Relaxed structures: P4/mmm TiAl(001) on Fm-3m CaF2(111)

5 cells of TiAl(001) on 3 of CaF2(111), with [110] along [10-1]; the film is strained by +0.5% and −3.3% in the plane and +1.6% along its normal. The learned potential PET-MAD placed the film on the substrate, for up to three pairs of terminations. DFT then relaxed up to 6 Å on each side of the interface, with the rest of the substrate held and the rest of the film rigid, and the same atoms of each slab alone.

The interface (15 Al, 18 Ca, 36 F and 15 Ti atoms), relaxed in r2SCAN+rVV10:
84
Lattice="3.8374 0 0 -1.9187 9.9698 0 0 0 43.2" pbc="T T F"
F 0.004 0.002 6.696
F 1.923 3.325 6.696
F 0.004 6.649 6.696
Ca 1.921 1.106 7.505
Ca 0.002 4.429 7.505
Ca 1.921 7.752 7.505
F 0.004 2.216 8.295
F 1.923 5.539 8.295
F 0.004 8.862 8.295
F 1.919 1.107 9.838
F 0 4.431 9.838
F 1.919 7.754 9.838
Ca -0.004 2.215 10.622
Ca 1.915 5.538 10.622
Ca -0.004 8.861 10.622
F 1.919 3.322 11.41
F 0 6.645 11.41
F -1.919 9.968 11.41
F 0 2.216 12.981
F 1.919 5.539 12.981
F 0 8.862 12.981
Ca 0 0 13.765
Ca 1.919 3.323 13.765
Ca 0 6.646 13.765
F 1.919 1.108 14.548
F 0 4.431 14.548
F 1.919 7.754 14.548
F 0 0 16.114
F 1.919 3.323 16.114
F 0 6.646 16.114
Ca 1.919 1.108 16.898
Ca 0 4.431 16.898
Ca 1.919 7.754 16.898
F 0 2.216 17.681
F 1.919 5.539 17.681
F 0 8.862 17.681
F 1.92 1.122 19.232
F 0.001 4.466 19.257
F 1.919 7.719 19.256
Ca 0.001 2.229 19.964
Ca 0.001 8.844 20.029
Ca 1.919 5.559 20.099
F 1.919 9.952 20.736
F 1.921 3.363 20.809
F 0.001 6.64 20.936
F 0.004 2.168 22.208
F 0.001 8.945 22.346
F 1.92 5.501 22.607
Ca 0.002 0.082 23.085
Ca 1.924 3.249 23.132
Ca -0.001 6.814 23.407
F 1.923 1.086 24.032
F 1.917 8.044 23.999
F 0.007 3.349 24.314
Ti 1.923 0.787 26.109
Ti 1.917 8.515 26.162
Ti 0.001 2.959 26.265
Ti 1.913 4.917 26.608
Ti -0.001 6.694 26.721
Al 0.001 0.79 28.226
Al 1.918 2.726 28.324
Al 0 8.853 28.324
Al -0.003 4.703 28.498
Al 1.919 6.856 28.518
Ti 1.918 0.796 30.456
Ti -0.001 2.745 30.481
Ti 1.918 4.756 30.464
Ti -0.001 6.819 30.453
Ti 1.919 8.829 30.495
Al -0.001 0.802 32.512
Al 1.918 2.796 32.512
Al -0.001 4.79 32.512
Al 1.918 6.784 32.512
Al -0.001 8.778 32.512
Ti 1.919 0.802 34.584
Ti 0 2.796 34.584
Ti 1.919 4.79 34.584
Ti 0 6.784 34.584
Ti 1.919 8.778 34.584
Al -0.001 0.804 36.548
Al 1.917 2.798 36.548
Al -0.001 4.792 36.548
Al 1.917 6.786 36.548
Al -0.001 8.78 36.548

The strained slab of P4/mmm TiAl(001) alone (15 Al and 15 Ti atoms), relaxed in r2SCAN+rVV10:
30
Lattice="3.8374 0 0 -1.9187 9.9698 0 0 0 24" pbc="T T F"
Ti 1.926 0.834 6.894
Ti 0.007 2.828 6.894
Ti 1.926 4.822 6.894
Ti 0.007 6.816 6.894
Ti 1.926 8.81 6.894
Al 0.007 0.834 8.875
Al 1.926 2.828 8.875
Al 0.007 4.822 8.875
Al 1.926 6.816 8.875
Al 0.007 8.81 8.875
Ti 1.926 0.834 10.963
Ti 0.007 2.828 10.963
Ti 1.926 4.822 10.963
Ti 0.007 6.816 10.963
Ti 1.926 8.81 10.963
Al 0.007 0.834 13.007
Al 1.925 2.828 13.007
Al 0.007 4.822 13.007
Al 1.925 6.816 13.007
Al 0.007 8.81 13.007
Ti 1.927 0.834 15.078
Ti 0.008 2.828 15.078
Ti 1.927 4.822 15.078
Ti 0.008 6.816 15.078
Ti 1.927 8.81 15.078
Al 0.006 0.836 17.043
Al 1.925 2.83 17.043
Al 0.006 4.824 17.043
Al 1.925 6.818 17.043
Al 0.006 8.812 17.043

The interface (15 Al, 18 Ca, 36 F and 15 Ti atoms), relaxed in r2SCAN+rVV10:
84
Lattice="3.8374 0 0 -1.9187 9.9698 0 0 0 43.2" pbc="T T F"
F 0.004 0.002 6.725
F 1.923 3.325 6.725
F 0.004 6.649 6.725
Ca 1.921 1.106 7.534
Ca 0.002 4.429 7.534
Ca 1.921 7.752 7.534
F 0.004 2.216 8.324
F 1.923 5.539 8.324
F 0.004 8.862 8.324
F 1.919 1.107 9.867
F 0 4.431 9.867
F 1.919 7.754 9.867
Ca -0.004 2.215 10.65
Ca 1.915 5.538 10.65
Ca -0.004 8.861 10.65
F 1.919 3.322 11.439
F 0 6.645 11.439
F -1.919 9.968 11.439
F 0 2.216 13.01
F 1.919 5.539 13.01
F 0 8.862 13.01
Ca 0 0 13.793
Ca 1.919 3.323 13.793
Ca 0 6.646 13.793
F 1.919 1.108 14.577
F 0 4.431 14.577
F 1.919 7.754 14.577
F 0 0 16.143
F 1.919 3.323 16.143
F 0 6.646 16.143
Ca 1.919 1.108 16.927
Ca 0 4.431 16.927
Ca 1.919 7.754 16.927
F 0 2.216 17.71
F 1.919 5.539 17.71
F 0 8.862 17.71
F 0 4.448 19.238
F 1.919 1.07 19.285
F 1.919 7.774 19.304
Ca 1.919 5.51 20.011
Ca 0 2.237 20.076
Ca 0 8.871 20.087
F 1.919 3.335 20.732
F 0.001 6.606 20.829
F 0.001 0.011 20.921
F 0 2.671 22.38
F 1.92 5.471 22.384
F 0.001 8.648 22.511
F 1.919 1.127 23.057
Ca 0.002 6.549 23.118
Ca 0 0.068 23.211
Ca 1.919 3.323 23.229
F 0.001 4.656 24.372
F 1.923 7.117 24.376
Al 1.921 7.009 26.24
Al 0.005 4.764 26.258
Al 0.003 0.929 26.404
Al 0.004 9.04 26.405
Al 1.922 2.772 26.474
Ti 1.924 4.904 28.144
Ti 0.002 6.904 28.105
Ti 0.004 2.893 28.39
Ti 1.923 8.895 28.359
Ti 1.923 0.905 28.47
Al 1.923 2.939 30.42
Al 0.004 4.929 30.364
Al 1.923 6.872 30.359
Al 0.004 8.848 30.413
Al 0.004 0.906 30.452
Ti 1.923 0.911 32.45
Ti 0.004 2.905 32.45
Ti 1.922 4.899 32.45
Ti 0.004 6.893 32.45
Ti 1.923 8.886 32.45
Al 0.002 0.913 34.494
Al 1.921 2.907 34.494
Al 0.002 4.901 34.494
Al 1.921 6.895 34.494
Al 0.002 8.889 34.494
Ti 1.919 0.908 36.456
Ti 0 2.902 36.456
Ti 1.919 4.896 36.456
Ti 0 6.89 36.456
Ti 1.919 8.884 36.456

The strained slab of P4/mmm TiAl(001) alone (15 Al and 15 Ti atoms), relaxed in r2SCAN+rVV10:
30
Lattice="3.8374 0 0 -1.9187 9.9698 0 0 0 24" pbc="T T F"
Al 0.007 0.911 6.965
Al 1.926 2.905 6.965
Al 0.007 4.899 6.965
Al 1.926 6.893 6.965
Al 0.007 8.887 6.965
Ti 1.926 0.912 8.898
Ti 0.007 2.905 8.898
Ti 1.926 4.899 8.898
Ti 0.007 6.893 8.898
Ti 1.926 8.887 8.898
Al 0.008 0.911 10.991
Al 1.926 2.905 10.991
Al 0.008 4.899 10.991
Al 1.926 6.893 10.991
Al 0.008 8.887 10.991
Ti 1.927 0.911 13.039
Ti 0.008 2.905 13.039
Ti 1.927 4.899 13.039
Ti 0.008 6.893 13.039
Ti 1.927 8.886 13.039
Al 0.006 0.913 15.083
Al 1.925 2.907 15.083
Al 0.006 4.901 15.083
Al 1.925 6.895 15.083
Al 0.006 8.889 15.083
Ti 1.923 0.908 17.044
Ti 0.004 2.902 17.044
Ti 1.923 4.896 17.044
Ti 0.004 6.89 17.044
Ti 1.923 8.884 17.044
